Relaxed surfaces of InGa3Sb4 (P-43m)

Miller indices refer to the conventional cell with roughly a = 6.2 Å. A slab's termination, or an adsorbate's site, needn't be the most stable one. Unless it was free, the lattice is the bulk crystal's, which may come from another functional.

A (110) slab (9 Ga, 3 In and 12 Sb atoms), relaxed in r2SCAN+rVV10 with the first 8 atoms held:
24
Lattice="6.2115 0 0 0 8.7843 0 0 0 25.3932" pbc="T T F"
Ga 0 0 11.562
Sb 4.607 2.123 11.562
In 0 4.392 11.562
Sb 4.607 6.661 11.562
Sb 1.604 0 13.685
Ga 3.106 2.196 13.758
Sb 1.604 4.392 13.831
Ga 3.106 6.588 13.758
Sb 4.398 2.316 6.938
Sb 4.398 6.468 6.938
In 5.769 0 7.615
Ga 5.79 4.392 7.73
Ga 3.169 2.181 9.308
Sb 1.666 4.392 9.311
Ga 3.169 6.603 9.308
Sb 1.638 0 9.444
Sb 4.659 2.265 15.915
Sb 4.659 6.519 15.915
Ga 0.039 4.392 16.003
In 0.101 0 16.084
Ga 2.671 2.226 17.633
Ga 2.671 6.558 17.633
Sb 1.32 4.392 18.353
Sb 1.559 0 18.527

A (100) slab (9 Ga, 3 In and 12 Sb atoms), relaxed in r2SCAN+rVV10:
24
Lattice="6.2115 0 0 0 6.2115 0 0 0 32.9744" pbc="T T F"
Ga 3.106 0 8.532
Sb 4.747 1.895 8.549
Sb 1.464 4.316 8.549
In 0 0 10.163
Ga 3.106 3.106 10.345
Sb 1.579 1.57 11.885
Sb 4.633 4.641 11.885
Ga 3.106 0 13.39
Ga 0 3.106 13.377
Sb 4.603 1.613 14.884
Sb 1.608 4.598 14.884
In 0 0 16.487
Ga 3.106 3.106 16.487
Sb 1.613 1.608 18.09
Sb 4.598 4.603 18.09
Ga 3.106 0 19.597
Ga 0 3.106 19.584
Sb 4.641 1.579 21.089
Sb 1.57 4.633 21.089
Ga 3.106 3.106 22.629
In 0 0 22.812
Sb 1.895 1.464 24.425
Ga 0 3.106 24.442
Sb 4.316 4.747 24.425

A (210) slab (12 Ga, 4 In and 16 Sb atoms), relaxed in r2SCAN+rVV10 with the first 14 atoms held:
32
Lattice="6.2115 0 0 0 13.8892 0 0 0 26.8403" pbc="T T F"
Ga 3.106 5.556 11.337
Ga 0 12.5 11.337
Sb 4.607 0.625 12.008
Sb 1.604 7.616 12.1
In 0 2.778 12.726
Ga 3.106 9.722 12.726
Sb 4.607 4.93 13.443
Sb 1.604 11.829 13.351
Ga 3.106 0 14.115
Ga 0 6.945 14.115
Sb 4.607 8.959 14.786
Sb 1.604 2.06 14.878
Ga 3.106 4.167 15.504
In 0 11.111 15.504
Sb 4.192 2.359 7.721
In 6.116 0.583 8.326
Sb 4.31 6.272 9.041
Ga 5.669 4.06 9.139
Sb 1.795 12.809 9.29
Ga 3.014 1.254 9.94
In 5.736 8.251 10.375
Sb 1.601 3.465 10.552
Sb 4.414 10.672 10.55
Sb 4.623 13.312 16.195
Sb 1.331 6.07 16.313
Ga 2.608 8.367 16.39
Ga 6.139 1.521 16.894
Sb 4.82 3.778 17.602
Ga 2.583 12.547 17.672
Sb 1.427 10.221 17.844
Ga 3.062 2.083 18.313
Sb 1.235 0.485 19.065

A (331) slab (24 Ga, 8 In and 32 Sb atoms), relaxed in r2SCAN+rVV10 with the first 27 atoms held:
64
Lattice="8.7843 0 0 4.3922 19.145 0 0 0 24.7303" pbc="T T F"
Sb 2.269 2.469 10.067
Sb 6.515 2.469 10.067
Sb 4.392 12.125 10.162
Ga 4.392 4.031 10.435
In 8.784 4.031 10.435
Ga 6.588 13.603 10.435
Ga 10.98 13.603 10.435
Sb 8.784 18.204 11.445
Sb 2.269 8.515 11.492
Sb 6.515 8.515 11.492
Sb 4.392 18.171 11.587
Ga 2.196 0.504 11.86
Ga 6.588 0.504 11.86
Ga 4.392 10.076 11.86
In 8.784 10.076 11.86
Sb 4.392 5.105 12.87
Sb 6.515 14.561 12.917
Sb 11.053 14.561 12.917
Sb 8.784 5.072 13.012
Ga 2.196 6.55 13.285
Ga 6.588 6.55 13.285
Ga 4.392 16.122 13.285
In 8.784 16.122 13.285
Sb 2.123 1.461 14.342
Sb 6.661 1.461 14.342
Sb 4.392 11.151 14.295
Sb 8.784 11.117 14.437
Sb 4.392 19.031 6.986
Sb 6.716 9.21 7.078
Sb 10.853 9.21 7.078
Sb 8.784 18.77 7.094
Ga 2.227 0.764 8.039
Ga 6.557 0.764 8.039
In 4.392 10.363 7.988
Ga 8.784 10.369 8.129
Sb 4.392 5.833 8.502
Sb 8.784 5.961 8.454
Sb 6.682 15.372 8.505
Sb 10.887 15.372 8.505
Ga 2.218 7.31 9.014
Ga 6.566 7.31 9.014
In 4.392 16.931 8.96
Ga 8.784 16.886 9.047
Sb 8.784 12.175 10.072
Ga 8.784 3.041 14.789
In 4.392 3.083 14.845
Ga 6.574 12.635 14.781
Ga 10.995 12.635 14.781
Ga 8.784 8.882 15.731
Ga 6.578 18.449 15.738
Ga 10.991 18.449 15.738
Sb 2.114 7.376 15.909
Sb 6.67 7.376 15.909
In 4.392 8.929 15.878
Sb 4.392 17.041 15.877
Sb 8.784 17.086 16.091
Ga 2.155 5.041 17.128
Ga 6.629 5.041 17.128
Ga 8.784 14.635 17.063
In 4.392 14.577 17.164
Sb 8.784 3.572 17.443
Sb 6.711 13.116 17.44
Sb 10.858 13.116 17.44
Sb 4.392 3.772 17.647

A (331) slab (24 Ga, 8 In and 32 Sb atoms), relaxed in r2SCAN+rVV10 with the first 27 atoms held:
64
Lattice="8.7843 0 0 4.3922 19.145 0 0 0 24.7303" pbc="T T F"
Sb 2.269 2.469 10.067
Sb 6.515 2.469 10.067
Sb 4.392 12.125 10.162
Ga 4.392 4.031 10.435
In 8.784 4.031 10.435
Ga 6.588 13.603 10.435
Ga 10.98 13.603 10.435
Sb 8.784 18.204 11.445
Sb 2.269 8.515 11.492
Sb 6.515 8.515 11.492
Sb 4.392 18.171 11.587
Ga 2.196 0.504 11.86
Ga 6.588 0.504 11.86
Ga 4.392 10.076 11.86
In 8.784 10.076 11.86
Sb 4.392 5.105 12.87
Sb 6.515 14.561 12.917
Sb 11.053 14.561 12.917
Sb 8.784 5.072 13.012
Ga 2.196 6.55 13.285
Ga 6.588 6.55 13.285
Ga 4.392 16.122 13.285
In 8.784 16.122 13.285
Sb 2.123 1.461 14.342
Sb 6.661 1.461 14.342
Sb 4.392 11.151 14.295
Sb 8.784 11.117 14.437
Sb 6.718 9.257 7.013
Sb 10.85 9.257 7.013
Sb 4.392 19.006 6.991
Sb 8.784 18.773 7.069
Ga 2.229 0.766 8.044
Ga 6.555 0.766 8.044
In 4.392 10.423 7.957
Ga 8.784 10.436 8.076
Sb 8.784 5.946 8.41
Sb 6.696 15.345 8.472
Sb 10.873 15.345 8.472
Sb 4.392 5.991 8.67
Ga 2.134 7.431 8.996
Ga 6.649 7.431 8.996
In 4.392 16.929 8.98
Ga 8.784 16.928 9.05
Sb 8.784 12.165 10.052
Ga 6.556 12.604 14.716
Ga 11.013 12.604 14.716
Ga 8.784 3.061 14.817
In 4.392 3.091 14.876
Ga 8.784 8.735 15.569
Ga 6.577 18.419 15.687
Ga 10.991 18.419 15.687
Sb 2.37 7.663 15.753
Sb 6.415 7.663 15.753
Sb 4.392 17.006 15.88
Sb 8.784 17.067 16.088
In 4.392 9.647 16.845
Ga 2.167 5.306 16.902
Ga 6.617 5.306 16.902
Ga 8.784 14.581 17.007
In 4.392 14.508 17.135
Sb 8.784 3.843 17.369
Sb 6.713 13.064 17.388
Sb 10.855 13.064 17.388
Sb 4.392 4.004 17.56

A (310) slab (36 Ga, 12 In and 48 Sb atoms), relaxed in r2SCAN+rVV10:
96
Lattice="12.4229 0 0 0 19.6423 0 0 0 26.2556" pbc="T T F"
Sb 2.218 16.224 7.185
Sb 2.073 6.232 7.336
Sb 4.064 14.078 7.829
Sb 10.727 13.73 7.901
In 11.641 1.588 8.049
Sb 10.687 4.179 7.969
Sb 4.159 4.281 7.976
Ga 11.777 11.381 8.245
Ga 2.742 8.306 8.768
Ga 10.012 9.717 8.838
Sb 7.751 11.001 8.787
Ga 2.833 18.195 8.756
Sb 7.493 1.176 8.935
Ga 9.751 19.535 8.876
In 0.137 15.528 9.028
Sb 1.796 10.776 9.065
Sb 1.683 0.891 9.215
Ga 0.163 5.613 9.165
In 5.817 15.43 9.476
Ga 5.699 5.645 9.584
Ga 9.26 2.985 9.927
Ga 9.35 12.789 9.993
Ga 3.148 3.006 10.14
Sb 10.999 7.642 10.125
Ga 3.147 12.936 10.119
Sb 10.971 17.616 10.223
Sb 4.715 7.9 10.419
Sb 4.779 17.816 10.425
Sb 7.821 4.985 10.991
In 6.453 10.048 11.046
Ga 6.367 0.213 11.124
In 0.134 9.759 11.192
Sb 7.886 14.69 11.177
Ga 0.093 19.586 11.202
Sb 1.621 4.874 11.255
Sb 1.572 14.718 11.308
Sb 10.805 1.904 11.931
Sb 10.863 11.855 12.045
Sb 4.592 1.945 12.11
Ga 9.372 6.887 12.095
Sb 4.632 11.918 12.095
Ga 9.406 16.676 12.158
Ga 3.14 6.821 12.299
Ga 3.172 16.66 12.258
Sb 7.892 18.712 12.971
In 6.168 4.032 13.06
Sb 7.879 8.832 13.11
Ga 6.213 13.805 13.089
Sb 1.668 18.667 13.146
In 12.379 3.825 13.196
Ga 0.002 13.694 13.166
Sb 1.68 8.787 13.285
Ga 9.351 1.036 13.956
Ga 9.383 10.839 13.997
Sb 10.804 5.912 14.146
Ga 3.194 10.823 14.098
Ga 3.16 0.969 14.16
Sb 4.651 15.644 14.21
Sb 10.843 15.581 14.161
Sb 4.594 5.953 14.325
Sb 7.784 12.781 14.948
Sb 7.833 2.983 15.001
Ga 0.155 7.644 15.132
Ga 6.305 7.914 15.053
Sb 1.675 12.809 15.079
In 6.346 17.74 15.064
In 0.241 17.451 15.209
Sb 1.61 2.871 15.265
Sb 10.991 9.683 15.83
Sb 10.927 19.599 15.837
Sb 4.76 9.883 16.033
Sb 4.788 0.215 16.13
Ga 9.359 4.851 16.115
Ga 9.358 14.563 16.137
Ga 3.049 4.872 16.329
Ga 3.139 14.71 16.263
Ga 11.91 2.212 16.671
In 12.029 12.069 16.779
Sb 7.895 6.966 17.041
Ga 6.374 2.244 17.091
In 6.349 11.971 17.227
Sb 8.008 16.723 17.191
Sb 1.281 6.681 17.32
Ga 3.54 7.964 17.379
Ga 3.801 17.783 17.417
Ga 9.044 9.304 17.5
Sb 1.539 16.498 17.468
Ga 8.954 19.193 17.488
Ga 5.565 16.118 18.011
In 5.43 6.268 18.206
Sb 10.371 3.576 18.279
Sb 4.476 3.678 18.286
Sb 10.275 13.421 18.426
Sb 4.516 13.769 18.354
Sb 8.285 1.625 18.92
Sb 8.429 11.275 19.071

A (110) slab (18 Ga, 6 In and 24 Sb atoms), relaxed in r2SCAN+rVV10:
48
Lattice="8.7843 0 0 0 12.4229 0 0 0 27.6621" pbc="T T F"
Sb 0 10.808 6.885
Sb 4.392 11.098 7.048
Ga 2.242 9.806 7.762
Ga 6.543 9.806 7.762
Sb 2.298 1.69 9.124
Sb 6.486 1.69 9.124
In 0 0.084 9.24
Ga 4.392 0.083 9.392
Sb 2.285 7.781 9.483
Sb 6.499 7.781 9.483
In 0 6.304 9.924
Ga 4.392 6.345 10.029
Ga 2.168 2.797 11.48
Ga 6.617 2.797 11.48
Sb 4.392 10.778 11.491
Sb 4.392 4.314 11.622
Sb 0 10.834 11.572
Ga 2.177 9.316 11.75
Ga 6.607 9.316 11.75
Sb 0 4.337 11.817
Sb 2.121 1.483 13.812
Sb 6.663 1.483 13.812
In 4.392 6.074 13.822
Ga 0 12.303 13.789
In 4.392 12.286 13.84
Ga 0 6.091 13.873
Sb 2.121 7.694 13.85
Sb 6.663 7.694 13.85
Sb 0 10.548 15.845
Ga 2.177 3.104 15.912
Ga 6.607 3.104 15.912
Sb 4.392 10.525 16.04
Sb 0 4.622 16.09
Sb 4.392 4.566 16.171
Ga 2.168 9.009 16.182
Ga 6.617 9.009 16.182
Ga 4.392 0.134 17.633
In 0 0.092 17.738
Sb 2.285 1.569 18.179
Sb 6.499 1.569 18.179
Ga 4.392 6.295 18.27
In 0 6.295 18.422
Sb 2.298 7.901 18.538
Sb 6.486 7.901 18.538
Ga 2.242 3.594 19.9
Ga 6.543 3.594 19.9
Sb 4.392 4.887 20.614
Sb 0 4.596 20.777
